Relaxed structures: R-3m PtCoO2(0001) on Pm-3m LaMg(111)

4 cells of PtCoO2(0001) on 1 of LaMg(111), with [11-20] along [10-1]; the film is strained by −0.4% and −0.4% in the plane and +0.4% along its normal. The learned potential PET-MAD placed the film on the substrate, for up to three pairs of terminations. DFT then relaxed up to 6 Å on each side of the interface, with the rest of the substrate held and the rest of the film rigid, and the same atoms of each slab alone.

The interface (8 Co, 6 La, 6 Mg, 16 O and 8 Pt atoms), relaxed in r2SCAN+rVV10:
44
Lattice="5.6052 0 0 -2.8026 4.8542 0 0 0 38.4" pbc="T T F"
La 2.801 4.837 7.456
Mg -0.002 3.224 8.565
La 2.801 1.611 9.558
Mg 2.802 4.85 10.712
La -0.002 3.235 11.928
Mg 2.803 1.618 13.024
La 0 0 14.168
Mg 0.009 3.233 15.393
La 2.808 1.62 16.336
Mg 5.594 0.015 17.628
La -0.012 3.253 19.081
Mg 2.788 1.637 19.692
O 2.784 0.027 20.948
O 1.389 2.446 20.947
O 4.181 2.446 20.948
O 5.587 0.022 21.03
Co 1.363 0.819 22.012
Co 4.206 0.819 22.012
Co -0.018 3.258 22.041
Co 2.785 3.281 22.012
O -0.019 1.64 22.982
O 2.784 1.64 22.97
O -1.421 4.068 22.981
O 1.383 4.067 22.981
Pt -0.02 1.641 24.983
Pt 2.782 1.642 24.976
Pt -1.422 4.069 24.983
Pt 1.382 4.069 24.983
O -0.021 1.642 26.971
O 2.782 1.642 26.971
O -1.422 4.069 26.971
O 1.38 4.069 26.971
Co 2.781 0.023 27.938
Co 5.584 0.023 27.938
Co 1.38 2.451 27.938
Co 4.183 2.451 27.938
O 1.38 0.834 28.878
O 4.182 0.834 28.878
O -0.022 3.261 28.878
O 2.781 3.261 28.878
Pt 1.361 0.847 30.994
Pt 4.164 0.847 30.994
Pt -0.04 3.274 30.994
Pt 2.762 3.274 30.994

The strained slab of R-3m PtCoO2(0001) alone (8 Co, 16 O and 8 Pt atoms), relaxed in r2SCAN+rVV10:
32
Lattice="5.6052 0 0 -2.8026 4.8542 0 0 0 23.04" pbc="T T F"
O 2.777 0.032 6.553
O 5.579 0.032 6.553
O 1.375 2.459 6.553
O 4.178 2.459 6.553
Co 1.376 0.841 7.441
Co 4.178 0.841 7.441
Co -0.025 3.268 7.441
Co 2.777 3.268 7.441
O -0.026 1.65 8.45
O 2.777 1.65 8.45
O -1.427 4.077 8.45
O 1.376 4.077 8.45
Pt -0.027 1.65 10.431
Pt 2.776 1.65 10.431
Pt -1.428 4.077 10.431
Pt 1.375 4.077 10.431
O -0.028 1.65 12.435
O 2.775 1.65 12.435
O -1.429 4.077 12.435
O 1.373 4.077 12.435
Co 2.774 0.032 13.402
Co 5.577 0.032 13.402
Co 1.373 2.459 13.402
Co 4.176 2.459 13.402
O 1.373 0.842 14.343
O 4.176 0.842 14.343
O -0.028 3.269 14.343
O 2.774 3.269 14.343
Pt 1.354 0.855 16.458
Pt 4.157 0.855 16.458
Pt -0.047 3.282 16.458
Pt 2.756 3.282 16.458

The interface (8 Co, 6 La, 6 Mg, 16 O and 8 Pt atoms), relaxed in r2SCAN+rVV10:
44
Lattice="5.6052 0 0 -2.8026 4.8542 0 0 0 38.4" pbc="T T F"
Mg 0.003 3.224 7.349
La 2.803 1.605 8.269
Mg 2.802 4.842 9.159
La -0.004 3.231 10.497
Mg 2.803 1.615 11.631
La 0 0 12.733
Mg 0 3.236 13.877
La 2.809 1.615 15.189
Mg 5.602 0.002 15.862
La 0.013 3.227 17.608
Mg 2.826 1.602 19.022
La -2.782 4.84 18.99
Pt 0.018 3.223 20.463
Pt 1.44 0.825 21.113
Pt 4.196 0.8 21.121
Pt 2.827 3.189 21.113
O 1.422 0.788 23.313
O 4.232 0.788 23.315
O 0.024 3.217 23.298
O 2.825 3.22 23.313
Co -1.368 2.414 24.259
Co 1.414 2.413 24.259
Co -2.778 4.834 24.267
Co 0.023 4.823 24.259
O 0.023 1.598 25.242
O 2.826 1.599 25.241
O -1.377 4.026 25.243
O 1.426 4.025 25.242
Pt 0.026 1.6 27.24
Pt 2.828 1.6 27.24
Pt -1.376 4.027 27.24
Pt 1.427 4.027 27.24
O 0.03 1.604 29.209
O 2.832 1.604 29.209
O -1.371 4.031 29.209
O 1.431 4.031 29.209
Co 1.43 0.795 30.213
Co 4.233 0.795 30.213
Co 0.029 3.223 30.213
Co 2.832 3.223 30.213
O -1.372 2.414 31.089
O 1.431 2.414 31.089
O -2.773 4.841 31.089
O 0.03 4.841 31.089

The strained slab of R-3m PtCoO2(0001) alone (8 Co, 16 O and 8 Pt atoms), relaxed in r2SCAN+rVV10:
32
Lattice="5.6052 0 0 -2.8026 4.8542 0 0 0 23.04" pbc="T T F"
Pt 1.425 0.786 6.603
Pt 4.227 0.786 6.603
Pt 0.023 3.213 6.603
Pt 2.826 3.213 6.603
O 1.426 0.784 8.658
O 4.229 0.784 8.658
O 0.025 3.211 8.658
O 2.827 3.211 8.658
Co -1.377 2.402 9.626
Co 1.426 2.402 9.626
Co -2.778 4.83 9.626
Co 0.024 4.83 9.626
O 0.025 1.593 10.604
O 2.827 1.593 10.604
O -1.377 4.02 10.604
O 1.426 4.02 10.604
Pt 0.026 1.591 12.61
Pt 2.828 1.591 12.61
Pt -1.376 4.018 12.61
Pt 1.427 4.018 12.61
O 0.03 1.595 14.578
O 2.832 1.595 14.578
O -1.372 4.022 14.578
O 1.431 4.022 14.578
Co 1.43 0.786 15.582
Co 4.233 0.786 15.582
Co 0.029 3.213 15.582
Co 2.832 3.213 15.582
O -1.372 2.405 16.458
O 1.431 2.405 16.458
O -2.773 4.832 16.458
O 0.03 4.832 16.458

The interface (8 Co, 6 La, 6 Mg, 16 O and 8 Pt atoms), relaxed in r2SCAN+rVV10:
44
Lattice="5.6052 0 0 -2.8026 4.8542 0 0 0 38.4" pbc="T T F"
La 2.801 4.837 7.217
Mg -0.002 3.224 8.325
La 2.801 1.611 9.319
Mg 2.802 4.85 10.473
La -0.002 3.235 11.688
Mg 2.803 1.618 12.784
La 0 0 13.928
Mg 0.002 3.231 15.08
La 2.809 1.608 15.98
Mg 2.799 4.838 17.877
La -0.01 3.22 18.889
Mg 2.791 1.603 19.222
Pt 2.819 4.82 20.698
Pt 1.398 2.404 21.188
Pt 4.214 2.393 21.176
Pt 0.014 4.826 21.176
O 1.404 2.394 23.399
O 4.21 2.395 23.398
O 0.004 4.818 23.398
O 2.807 4.821 23.367
Co 0.003 1.578 24.334
Co 2.807 1.584 24.349
Co -1.403 4.015 24.334
Co 1.411 4.015 24.334
O 1.403 0.774 25.32
O 4.21 0.774 25.32
O 0.004 3.203 25.32
O 2.807 3.205 25.32
Pt 1.407 0.777 27.32
Pt 4.21 0.777 27.32
Pt 0.006 3.204 27.32
Pt 2.809 3.204 27.32
O 1.412 0.781 29.288
O 4.214 0.781 29.288
O 0.01 3.208 29.288
O 2.813 3.208 29.288
Co 1.411 2.4 30.292
Co 4.213 2.4 30.292
Co 0.009 4.827 30.292
Co 2.812 4.827 30.292
O 0.01 1.591 31.168
O 2.812 1.591 31.168
O -1.391 4.018 31.168
O 1.411 4.018 31.168
